Relaxed structures from a DFT study of Ge on La's site next to interstitial H in La2O3 (P-3m1)

They can include metastable forms and reference structures, such as a clean host or a free molecule. Learned potentials proposed many of the starting structures, and made any amorphous part.

A periodic cell (GeHLa47O72, charge +2), relaxed in HSE06:
121
Lattice="0 13.5758 0 11.757 -6.7879 0 0 -6.7879 -12.2783" pbc="T T T"
O 9.953 -7.987 -11.494
O 5.786 -1.165 -11.458
O 0.094 2.215 -11.453
O 11.733 -11.223 -11.448
O 5.891 -7.924 -11.384
O 3.941 -4.453 -11.444
O 7.84 -4.514 -11.369
O 9.797 -1.142 -11.381
O 3.831 2.219 -11.444
O 7.841 2.284 -11.378
O 1.961 5.645 -11.405
O 1.906 -1.152 -11.297
La 7.9 -9.02 -10.776
La 7.793 -2.24 -10.765
La 0 4.496 -10.771
La 3.928 4.505 -10.77
La 1.961 -5.652 -10.743
La 5.878 -5.65 -10.735
La 9.824 -5.674 -10.739
La 5.867 1.132 -10.736
La 9.792 1.132 -10.73
La 3.959 -2.286 -10.578
La 1.959 1.172 -10.553
La 11.708 -9.101 -10.483
O 9.834 -10.127 -9.259
O 7.954 -6.819 -9.28
O 3.888 -6.74 -9.256
O 5.816 -3.328 -9.268
O 7.764 -0.005 -9.273
O 1.967 -3.407 -9.201
O 9.859 -3.438 -9.206
O 0.003 -0.009 -9.201
O 3.888 -0.034 -9.221
O 1.956 3.327 -9.22
O 5.824 3.361 -9.207
O 0.031 6.844 -9.245
La 9.791 -7.893 -7.657
La 3.913 -4.55 -7.665
La 7.884 -4.508 -7.696
La 5.876 -1.114 -7.675
La 9.789 -1.132 -7.726
La 3.925 2.303 -7.652
La 7.796 2.279 -7.695
La 1.96 5.675 -7.687
La 5.888 5.651 -7.727
La 11.747 -4.49 -7.649
La 1.966 -1.144 -7.615
La 0.013 9.009 -7.648
O 5.921 -5.647 -7.113
O 7.822 -2.255 -7.07
O 9.76 1.141 -7.096
O 7.852 4.531 -7.057
O 11.753 -9.057 -7.042
O 9.809 -5.649 -6.998
O 3.925 -2.264 -7.018
O 1.961 1.112 -7.02
O 5.86 1.133 -7.017
O 0.001 4.568 -7.037
O 3.917 4.569 -7.04
O 1.966 7.892 -6.992
O 3.91 -4.514 -5.27
O 9.764 -1.149 -5.317
O 5.916 5.644 -5.325
O 0.018 9.064 -5.27
O 9.81 -7.912 -5.21
O 7.907 -4.472 -5.242
O 1.956 -1.175 -5.174
O 5.869 -1.122 -5.219
O 0.007 2.307 -5.23
O 3.913 2.305 -5.242
O 7.761 2.313 -5.237
O 1.955 5.652 -5.181
La 11.731 -9.095 -4.582
La 5.907 -5.653 -4.619
La 9.82 -5.638 -4.575
La 3.948 -2.304 -4.578
La 7.832 -2.233 -4.602
La 11.711 -2.19 -4.586
La 1.962 1.107 -4.607
La 5.845 1.148 -4.582
La 9.765 1.141 -4.614
La 3.963 4.599 -4.58
La 7.836 4.554 -4.598
La 1.966 7.901 -4.529
O 11.418 0.18 -3.198
O 2.017 3.21 -3.173
O 4.247 6.932 -3.206
O 5.862 -3.405 -3.055
O 7.888 -0.005 -3.054
O 9.822 3.376 -3.053
O 7.801 6.791 -3.06
O 9.925 -3.333 -2.973
O 0 0.094 -3.006
O 3.918 0.094 -3.024
O 5.745 3.473 -2.98
O 1.964 10.012 -2.988
H 1.77 3.885 -2.519
La 11.72 -4.595 -1.552
La 5.9 -1.139 -1.551
La 9.867 -1.081 -1.623
La 3.944 2.235 -1.551
La 11.745 2.193 -1.6
La 5.83 5.712 -1.603
La 3.938 8.988 -1.593
La 7.833 -4.506 -1.54
La 1.963 -1.14 -1.544
La 7.849 2.271 -1.534
La 9.783 5.636 -1.55
O 0.601 4.734 -1.323
O 3.495 4.779 -1.055
O 1.98 7.413 -1.065
O 9.787 -5.666 -0.879
O 3.93 -2.288 -0.925
O 7.879 -2.233 -0.915
O 1.959 1.132 -0.879
O 5.886 1.134 -0.887
O 7.81 4.541 -0.909
O 11.754 4.496 -0.927
O 5.899 7.947 -0.851
O 9.781 1.145 -0.848
Ge 1.994 5.675 -0.802

A periodic cell (GeHLa47O72, charge +2), relaxed in DD-r2SCAN (22.5% exact exchange):
121
Lattice="0 13.59 0 11.7693 -6.795 0 0 -6.795 -12.2225" pbc="T T T"
O 11.743 -11.24 -11.383
O 9.947 -7.991 -11.42
O 3.943 -4.454 -11.38
O 5.78 -1.176 -11.397
O 0.092 2.217 -11.384
O 3.83 2.22 -11.379
O 5.893 -7.934 -11.321
O 7.847 -4.521 -11.309
O 9.802 -1.142 -11.319
O 7.844 2.281 -11.314
O 1.96 5.653 -11.345
O 1.929 -1.146 -11.222
La 7.898 -9.037 -10.709
La 1.961 -5.66 -10.682
La 5.886 -5.659 -10.669
La 9.829 -5.676 -10.674
La 11.766 -2.289 -10.706
La 7.802 -2.247 -10.701
La 5.867 1.129 -10.671
La 9.799 1.132 -10.666
La 3.927 4.512 -10.705
La 11.722 -9.106 -10.451
La 3.963 -2.294 -10.506
La 1.959 1.176 -10.487
O 9.842 -10.144 -9.206
O 3.892 -6.754 -9.208
O 7.941 -6.819 -9.224
O 1.964 -3.413 -9.151
O 9.857 -3.437 -9.163
O 5.833 -3.344 -9.211
O -0.001 -0.01 -9.151
O 3.904 -0.023 -9.163
O 7.77 -0.009 -9.218
O 1.957 3.346 -9.167
O 5.836 3.364 -9.163
O 0.027 6.84 -9.202
La 7.883 -4.514 -7.66
La 9.795 -1.135 -7.688
La 7.807 2.281 -7.658
La 1.96 5.673 -7.651
La 5.894 5.657 -7.689
La 9.801 -7.906 -7.619
La 3.911 -4.559 -7.621
La 11.755 -4.497 -7.608
La 1.963 -1.148 -7.58
La 5.882 -1.115 -7.629
La 3.93 2.302 -7.609
La 0.012 9.021 -7.611
O 5.92 -5.655 -7.069
O 9.771 1.14 -7.06
O 11.763 -9.067 -7.002
O 9.815 -5.657 -6.964
O 3.926 -2.268 -6.988
O 7.828 -2.259 -7.028
O 11.764 -2.226 -7.001
O 1.96 1.114 -6.99
O 5.867 1.136 -6.973
O 7.859 4.535 -7.02
O 3.923 4.57 -7.002
O 1.963 7.895 -6.956
O 9.77 -1.15 -5.279
O 5.92 5.649 -5.284
O 9.817 -7.922 -5.172
O 3.907 -4.519 -5.231
O 7.911 -4.48 -5.203
O 5.873 -1.125 -5.177
O 0.005 2.305 -5.192
O 3.912 2.305 -5.197
O 7.771 2.313 -5.201
O 1.956 5.65 -5.155
O 0.017 9.072 -5.231
O 1.957 -1.177 -5.143
La 5.91 -5.657 -4.586
La 7.841 -2.238 -4.563
La 1.961 1.103 -4.572
La 9.776 1.141 -4.583
La 7.842 4.556 -4.56
La 11.743 -9.104 -4.541
La 9.827 -5.646 -4.54
La 3.946 -2.307 -4.539
La 11.723 -2.191 -4.549
La 5.854 1.148 -4.542
La 3.963 4.606 -4.543
La 1.963 7.895 -4.488
O 11.452 0.16 -3.182
O 4.229 6.935 -3.186
O 1.992 3.22 -3.148
O 5.866 -3.418 -3.03
O 9.93 -3.336 -2.953
O 7.891 0 -3.032
O 0.002 0.081 -2.991
O 3.915 0.081 -3.003
O 9.827 3.373 -3.029
O 5.757 3.47 -2.956
O 7.804 6.8 -3.034
O 1.962 10.035 -2.962
H 1.824 3.899 -2.486
La 9.875 -1.086 -1.602
La 11.757 2.195 -1.583
La 5.828 5.713 -1.588
La 3.935 8.995 -1.58
La 11.732 -4.59 -1.541
La 7.836 -4.516 -1.532
La 1.962 -1.145 -1.54
La 5.902 -1.143 -1.541
La 3.947 2.234 -1.539
La 7.855 2.272 -1.529
La 9.79 5.643 -1.541
O 0.571 4.75 -1.23
O 3.461 4.78 -1.069
O 1.972 7.411 -1.047
O 9.798 -5.671 -0.875
O 3.932 -2.294 -0.916
O 7.884 -2.239 -0.907
O 1.959 1.138 -0.875
O 5.886 1.133 -0.88
O 7.812 4.547 -0.903
O 11.761 4.499 -0.917
O 9.793 1.144 -0.841
Ge 1.983 5.684 -0.775
O 5.898 7.948 -0.841

A periodic cell (GeHLa47O72, charge +2), relaxed in r2SCAN:
121
Lattice="0 13.632 0 11.8057 -6.816 0 0 -6.816 -12.2535" pbc="T T T"
O 9.981 -8.017 -11.451
O 11.779 -11.275 -11.412
O 3.955 -4.469 -11.408
O 5.801 -1.177 -11.424
O 0.092 2.225 -11.413
O 3.842 2.228 -11.408
O 1.966 5.67 -11.375
O 5.912 -7.958 -11.348
O 7.872 -4.536 -11.337
O 1.929 -1.149 -11.252
O 9.832 -1.146 -11.345
O 7.868 2.288 -11.342
La 7.924 -9.064 -10.733
La 1.967 -5.677 -10.706
La 5.904 -5.676 -10.693
La 9.861 -5.696 -10.699
La 7.825 -2.254 -10.725
La 11.804 -2.296 -10.73
La 5.885 1.133 -10.696
La 9.828 1.136 -10.69
La 3.939 4.526 -10.73
La 11.758 -9.136 -10.473
La 3.974 -2.3 -10.535
La 1.965 1.179 -10.513
O 9.869 -10.176 -9.231
O 3.902 -6.775 -9.231
O 7.971 -6.842 -9.248
O 11.804 -6.825 -9.175
O 1.971 -3.424 -9.175
O 5.851 -3.354 -9.236
O 9.889 -3.449 -9.182
O 3.915 -0.025 -9.189
O 7.793 -0.007 -9.242
O 1.963 3.359 -9.191
O 5.853 3.375 -9.183
O 0.029 6.862 -9.224
La 7.908 -4.528 -7.681
La 5.9 -1.119 -7.651
La 9.826 -1.14 -7.708
La 7.83 2.287 -7.679
La 1.966 5.692 -7.672
La 5.912 5.673 -7.709
La 9.831 -7.93 -7.639
La 3.923 -4.573 -7.642
La 11.791 -4.51 -7.629
La 1.97 -1.151 -7.601
La 3.942 2.311 -7.63
La 0.013 9.048 -7.631
O 5.939 -5.673 -7.09
O 9.801 1.143 -7.079
O 11.8 -9.095 -7.02
O 9.846 -5.675 -6.981
O 3.938 -2.275 -7.004
O 7.852 -2.266 -7.047
O 11.801 -2.232 -7.016
O 1.966 1.118 -7.007
O 5.884 1.138 -6.992
O 7.883 4.548 -7.038
O 3.934 4.585 -7.018
O 1.97 7.921 -6.972
O 9.8 -1.155 -5.292
O 5.939 5.665 -5.297
O 9.848 -7.947 -5.184
O 3.919 -4.532 -5.243
O 7.935 -4.494 -5.218
O 1.963 -1.18 -5.156
O 5.891 -1.129 -5.189
O 0.004 2.312 -5.206
O 3.925 2.313 -5.212
O 7.795 2.32 -5.215
O 1.961 5.669 -5.165
O 0.018 9.1 -5.244
La 11.78 -9.132 -4.552
La 5.928 -5.676 -4.596
La 7.864 -2.246 -4.573
La 11.76 -2.198 -4.556
La 1.966 1.108 -4.583
La 9.805 1.144 -4.593
La 5.871 1.152 -4.552
La 7.865 4.569 -4.569
La 9.856 -5.664 -4.549
La 3.958 -2.313 -4.549
La 3.974 4.62 -4.55
La 1.969 7.92 -4.495
O 11.485 0.162 -3.192
O 2.004 3.23 -3.16
O 4.243 6.954 -3.198
O 5.884 -3.429 -3.037
O 9.956 -3.349 -2.959
O 7.917 -0.001 -3.038
O 0.001 0.082 -2.997
O 3.927 0.083 -3.01
O 9.858 3.382 -3.035
O 5.779 3.479 -2.964
O 7.827 6.82 -3.041
O 1.968 10.07 -2.969
H 1.809 3.909 -2.492
La 9.904 -1.091 -1.608
La 11.793 2.205 -1.589
La 5.85 5.73 -1.593
La 3.949 9.026 -1.585
La 11.767 -4.609 -1.546
La 7.86 -4.529 -1.537
La 1.969 -1.148 -1.546
La 5.921 -1.146 -1.546
La 3.959 2.242 -1.544
La 7.88 2.278 -1.534
La 9.82 5.66 -1.545
O 0.575 4.757 -1.259
O 3.486 4.792 -1.069
O 1.98 7.444 -1.06
O 9.826 -5.69 -0.875
O 3.945 -2.3 -0.918
O 7.908 -2.245 -0.908
O 1.965 1.141 -0.877
O 5.905 1.136 -0.881
O 11.798 4.514 -0.919
O 7.837 4.561 -0.903
O 9.824 1.146 -0.843
Ge 1.993 5.703 -0.788
O 5.915 7.973 -0.844
